Relaxed surfaces of VSi2O6 (C2/c)

Miller indices refer to the conventional cell with roughly a = 9.6 Å, b = 8.8 Å, c = 5.4 Å, beta = 109.9°. A slab's termination, or an adsorbate's site, needn't be the most stable one. Unless it was free, the lattice is the bulk crystal's, which may come from another functional.

A (110) slab with H2O added as an adsorbate (2 H, 49 O, 16 Si and 8 V atoms, net moment 8 μB), relaxed in r2SCAN+U with the first 18 atoms held:
75
Lattice="-3.6815 6.2136 0 -6.9185 -6.2136 0 0 0 26.429" pbc="T T F"
O -7.587 0.769 5.973
O -2.288 0.77 5.972
O -8.686 -2.577 6.196
O -3.387 -2.577 6.195
V -8.336 -0.806 6.619
V -3.039 -0.805 6.619
Si -7.383 2.156 6.872
Si -2.083 2.155 6.872
O -9.873 -0.07 7.118
O -4.574 -0.069 7.118
O -5.105 -3.954 7.698
O -3.486 2.259 7.699
O -7.747 -4.302 7.874
O -6.129 1.913 7.874
Si -6.309 -4.97 8.092
O -7.428 -0.856 8.142
O -2.13 -0.853 8.142
Si -4.691 1.244 8.093
Si -7.573 -1.469 9.644
Si -2.272 -1.467 9.641
O -6.143 -5.446 9.651
O -8.959 -2.283 9.713
O -3.662 -2.27 9.72
O -4.536 0.762 9.654
O -6.299 -2.435 9.806
O -4.682 3.777 9.799
Si -4.941 -2.482 10.681
Si -3.321 3.726 10.672
O -7.57 -0.317 10.818
O -2.266 -0.304 10.807
V -9.283 0.624 11.325
V -4.007 0.624 11.328
O -4.853 -3.889 11.429
O -3.244 2.324 11.43
O -3.38 5.062 11.65
O -5.005 -1.155 11.671
O -7.223 -5.048 12.268
O -5.61 1.161 12.285
O -7.364 -2.32 12.52
O -5.746 3.907 12.503
V -6.614 -0.623 12.636
V -1.31 -0.605 12.582
O -8.333 0.317 13.117
O -3.044 0.321 13.107
Si -7.28 -3.731 13.266
Si -5.673 2.502 13.258
O -4.309 2.454 14.128
O -5.93 -3.792 14.15
O -6.955 2.301 14.213
O -1.648 2.276 14.223
O -6.112 -0.763 14.321
Si -8.327 1.463 14.302
Si -3.043 1.478 14.274
O -4.444 5.491 14.26
O -8.447 0.819 15.779
O -3.204 0.843 15.766
Si -4.303 5.002 15.811
Si -5.963 -1.213 15.899
O -4.525 -1.902 16.104
O -2.88 4.306 16.051
O -5.53 4.012 16.18
O -7.126 -2.301 16.29
O -0.753 0.094 16.809
O -6.118 0.064 16.882
Si -3.227 -2.149 17.043
Si -8.56 -2.165 17.072
V -2.346 0.794 17.309
V -7.683 0.841 17.403
O -7.14 2.594 17.723
O -1.966 2.553 17.725
H -6.5 -5.289 17.763
H -6.075 -3.814 17.757
O -8.375 -0.819 17.992
O -3.031 -0.764 17.965
O -5.861 -4.664 18.17

A (110) slab with NH3 added as an adsorbate (3 H, 1 N, 48 O, 16 Si and 8 V atoms, net moment 8 μB), relaxed in r2SCAN+U with the first 18 atoms held:
76
Lattice="-3.6815 6.2136 0 -6.9185 -6.2136 0 0 0 26.429" pbc="T T F"
O -7.587 0.769 5.973
O -2.288 0.77 5.972
O -8.686 -2.577 6.196
O -3.387 -2.577 6.195
V -8.336 -0.806 6.619
V -3.039 -0.805 6.619
Si -7.383 2.156 6.872
Si -2.083 2.155 6.872
O -9.873 -0.07 7.118
O -4.574 -0.069 7.118
O -5.105 -3.954 7.698
O -3.486 2.259 7.699
O -7.747 -4.302 7.874
O -6.129 1.913 7.874
Si -6.309 -4.97 8.092
O -7.428 -0.856 8.142
O -2.13 -0.853 8.142
Si -4.691 1.244 8.093
O -6.128 -5.433 9.648
Si -7.573 -1.467 9.649
Si -2.274 -1.47 9.637
O -8.952 -2.299 9.698
O -3.669 -2.262 9.737
O -4.546 0.757 9.657
O -6.298 -2.43 9.82
O -4.687 3.769 9.789
Si -4.945 -2.477 10.701
Si -3.319 3.721 10.652
O -7.577 -0.327 10.836
O -2.264 -0.298 10.789
V -9.264 0.622 11.319
V -4.018 0.625 11.333
O -4.848 -3.885 11.448
O -3.255 2.327 11.429
O -3.363 5.073 11.603
O -5.017 -1.16 11.709
O -7.221 -5.032 12.239
O -5.619 1.15 12.307
V -1.29 -0.593 12.536
O -5.729 3.908 12.505
O -7.36 -2.315 12.55
V -6.609 -0.635 12.708
O -8.335 0.311 13.144
O -3.036 0.31 13.078
Si -7.295 -3.744 13.268
Si -5.684 2.508 13.263
O -4.329 2.427 14.141
O -5.965 -3.813 14.185
O -6.979 2.315 14.212
O -1.669 2.262 14.207
O -4.278 5.491 14.153
Si -8.346 1.468 14.31
Si -3.058 1.45 14.262
O -6.166 -0.75 14.428
O -3.202 0.76 15.717
Si -4.255 4.989 15.703
O -8.402 0.855 15.821
O -5.666 4.22 15.906
Si -6.072 -1.227 16.015
O -2.966 4.114 16.072
O -4.648 -1.957 16.241
O -7.287 -2.229 16.38
O -0.606 0.062 16.701
Si -3.205 -1.988 16.97
O -6.15 0.037 17.037
Si -8.71 -2.366 17.166
V -2.21 0.684 17.197
V -7.451 1.244 17.284
O -1.961 2.324 17.732
O -6.762 2.808 17.742
O -2.99 -0.73 17.991
H -5.983 -4.67 18.355
O -8.827 -1.512 18.503
H -8.923 -0.517 18.542
N -8.782 1.107 18.606
H -8.562 1.321 19.57

A (110) slab with NH3 added as an adsorbate (3 H, 1 N, 48 O, 16 Si and 8 V atoms, net moment 8 μB), relaxed in r2SCAN+U with the first 18 atoms held:
76
Lattice="-3.6815 6.2136 0 -6.9185 -6.2136 0 0 0 26.429" pbc="T T F"
O -7.587 0.769 5.973
O -2.288 0.77 5.972
O -8.686 -2.577 6.196
O -3.387 -2.577 6.195
V -8.336 -0.806 6.619
V -3.039 -0.805 6.619
Si -7.383 2.156 6.872
Si -2.083 2.155 6.872
O -9.873 -0.07 7.118
O -4.574 -0.069 7.118
O -5.105 -3.954 7.698
O -3.486 2.259 7.699
O -7.747 -4.302 7.874
O -6.129 1.913 7.874
Si -6.309 -4.97 8.092
O -7.428 -0.856 8.142
O -2.13 -0.853 8.142
Si -4.691 1.244 8.093
Si -7.574 -1.468 9.644
Si -2.274 -1.469 9.64
O -6.142 -5.445 9.652
O -8.96 -2.282 9.709
O -3.664 -2.272 9.718
O -4.537 0.761 9.653
O -6.301 -2.436 9.806
O -4.685 3.775 9.799
Si -4.942 -2.483 10.681
Si -3.321 3.725 10.669
O -7.572 -0.317 10.82
O -2.268 -0.306 10.804
V -9.285 0.624 11.327
V -4.008 0.624 11.327
O -4.853 -3.889 11.431
O -3.243 2.323 11.427
O -3.38 5.062 11.645
O -5.006 -1.154 11.668
O -7.224 -5.047 12.262
O -5.613 1.162 12.281
O -7.369 -2.319 12.516
O -5.755 3.907 12.508
V -6.614 -0.621 12.633
V -1.311 -0.606 12.578
O -8.337 0.314 13.132
O -3.045 0.317 13.105
Si -7.282 -3.728 13.261
Si -5.678 2.5 13.258
O -5.929 -3.786 14.141
O -4.308 2.455 14.118
O -6.952 2.289 14.223
O -1.648 2.271 14.219
O -4.424 5.487 14.246
O -6.096 -0.761 14.31
Si -8.333 1.465 14.313
Si -3.045 1.477 14.268
O -3.214 0.846 15.761
O -8.48 0.859 15.812
Si -4.288 4.997 15.799
Si -5.955 -1.232 15.883
O -2.872 4.294 16.05
O -4.518 -1.919 16.098
O -7.133 -2.304 16.246
O -5.522 4.01 16.153
O -0.744 0.086 16.792
O -6.118 0.05 16.861
Si -3.21 -2.143 17.028
Si -8.544 -2.168 17.065
V -2.31 0.794 17.277
V -7.659 0.852 17.405
H -6.321 -4.13 17.698
O -1.941 2.549 17.729
O -7.1 2.601 17.728
O -8.344 -0.851 18.011
O -3.011 -0.767 17.955
N -5.786 -4.648 18.391
H -6.339 -5.452 18.658
H -5.638 -4.044 19.19

A (110) slab (48 O, 16 Si and 8 V atoms, net moment 8 μB), relaxed in r2SCAN+U with the first 18 atoms held:
72
Lattice="-3.6815 6.2136 0 -6.9185 -6.2136 0 0 0 26.429" pbc="T T F"
O -7.587 0.769 5.973
O -2.288 0.77 5.972
O -8.686 -2.577 6.196
O -3.387 -2.577 6.195
V -8.336 -0.806 6.619
V -3.039 -0.805 6.619
Si -7.383 2.156 6.872
Si -2.083 2.155 6.872
O -9.873 -0.07 7.118
O -4.574 -0.069 7.118
O -5.105 -3.954 7.698
O -3.486 2.259 7.699
O -7.747 -4.302 7.874
O -6.129 1.913 7.874
Si -6.309 -4.97 8.092
O -7.428 -0.856 8.142
O -2.13 -0.853 8.142
Si -4.691 1.244 8.093
Si -7.572 -1.47 9.642
Si -2.273 -1.469 9.641
O -6.148 -5.449 9.652
O -8.96 -2.279 9.714
O -3.66 -2.279 9.714
O -4.531 0.764 9.653
O -6.299 -2.437 9.801
O -4.681 3.778 9.8
Si -4.94 -2.487 10.675
Si -3.322 3.727 10.675
O -7.569 -0.312 10.812
O -2.27 -0.311 10.812
V -9.296 0.622 11.326
V -3.996 0.622 11.327
O -4.858 -3.891 11.429
O -3.24 2.322 11.428
O -5.001 -1.154 11.657
O -3.383 5.059 11.657
O -7.226 -5.053 12.274
O -5.608 1.16 12.275
O -7.369 -2.316 12.504
O -5.751 3.897 12.503
V -6.613 -0.616 12.605
V -1.313 -0.616 12.604
O -8.34 0.317 13.119
O -3.04 0.318 13.119
Si -7.288 -3.721 13.256
Si -5.669 2.493 13.257
O -5.929 -3.773 14.132
O -4.31 2.442 14.132
O -6.949 2.285 14.217
O -1.649 2.285 14.216
O -6.08 -0.756 14.279
Si -8.337 1.475 14.289
Si -3.037 1.475 14.289
O -4.46 5.457 14.278
Si -5.919 -1.237 15.839
O -8.479 0.858 15.788
O -3.179 0.859 15.788
Si -4.301 4.977 15.838
O -4.481 -1.906 16.055
O -2.863 4.307 16.056
O -7.124 -2.253 16.231
O -5.506 3.96 16.23
O -6.035 0.075 16.816
O -0.736 0.074 16.815
Si -8.527 -2.149 17.058
Si -3.227 -2.149 17.057
V -7.572 0.811 17.312
V -2.272 0.811 17.312
O -7.224 2.584 17.734
O -1.923 2.583 17.735
O -8.323 -0.764 17.958
O -3.022 -0.764 17.958
